Relaxed crystal structures

ZrTeI (F-43m), relaxed in r2SCAN+rVV10:
{"group": "F-43m", "cell": {"a": 11.589}, "sites": [["Zr", "16e", 0.6044, 0.6044, 0.6044], ["Te", "16e", 0.3639, 0.3639, 0.3639], ["I", "16e", 0.8711, 0.8711, 0.8711]]}

PtSbI (F-43m), relaxed in r2SCAN+rVV10:
{"group": "F-43m", "cell": {"a": 11.41}, "sites": [["Pt", "16e", 0.622, 0.622, 0.622], ["Sb", "16e", 0.3941, 0.3941, 0.3941], ["I", "16e", 0.873, 0.873, 0.873]]}

ThSbI (F-43m), relaxed in r2SCAN+rVV10:
{"group": "F-43m", "cell": {"a": 7.542}, "sites": [["Th", "4a", 0, 0, 0], ["Sb", "4c", 0.25, 0.25, 0.25], ["I", "4d", 0.75, 0.75, 0.75]]}

ThSbI (Pnma), no spin, relaxed in r2SCAN+rVV10:
{"group": "Pnma", "cell": {"a": 8.379, "b": 4.967, "c": 9.616}, "sites": [["Th", "4c", 0.222, 0.25, 0.1115], ["Sb", "4c", 0.3497, 0.25, 0.4229], ["I", "4c", 0.0196, 0.75, 0.3433]]}

LaThI (P63mc), relaxed in r2SCAN+rVV10:
{"group": "P6_3mc", "cell": {"a": 3.855, "c": 16.283}, "sites": [["La", "2b", "1/3", "2/3", 0.41], ["Th", "2b", "1/3", "2/3", 0.0868], ["I", "2a", 0, 0, 0.2474]]}

La2I (P63/mmc), no spin, relaxed in r2SCAN+rVV10:
{"group": "P6_3/mmc", "cell": {"a": 4.03, "c": 15.852}, "sites": [["La", "4f", "1/3", "2/3", 0.0913], ["I", "2b", 0, 0, 0.25]]}

LaGeI (P-3m1), relaxed in PBE:
{"group": "P-3m1", "cell": {"a": 4.445, "c": 12.533}, "sites": [["La", "2c", 0, 0, 0.1627], ["Ge", "2d", "1/3", "2/3", 0.9895], ["I", "2d", "1/3", "2/3", 0.3296]]}

LaTeI (Pnma), no spin, relaxed in r2SCAN+rVV10:
{"group": "Pnma", "cell": {"a": 8.509, "b": 5.028, "c": 9.843}, "sites": [["La", "4c", 0.2275, 0.25, 0.1139], ["Te", "4c", 0.352, 0.25, 0.4245], ["I", "4c", 0.0205, 0.75, 0.3401]]}

LaPtI (Pnma), relaxed in PBE:
{"group": "Pnma", "cell": {"a": 8.138, "b": 4.747, "c": 9.189}, "sites": [["La", "4c", 0.1971, 0.25, 0.1018], ["Pt", "4c", 0.3428, 0.25, 0.4167], ["I", "4c", 0.0182, 0.75, 0.3252]]}

LaTeI (Pnma), relaxed in PBE:
{"group": "Pnma", "cell": {"a": 8.539, "b": 5.1, "c": 9.89}, "sites": [["La", "4c", 0.2289, 0.25, 0.1097], ["Te", "4c", 0.3524, 0.25, 0.4224], ["I", "4c", 0.0192, 0.75, 0.3413]]}

BiPtI (P42/mmc), relaxed in r2SCAN+rVV10:
{"group": "P4_2/mmc", "cell": {"a": 8.126, "c": 5.612}, "sites": [["Pt", "4j", 0.2579, 0, 0], ["Bi", "4l", 0.2133, 0, 0.5], ["I", "4k", 0.2387, 0.5, 0.5]]}
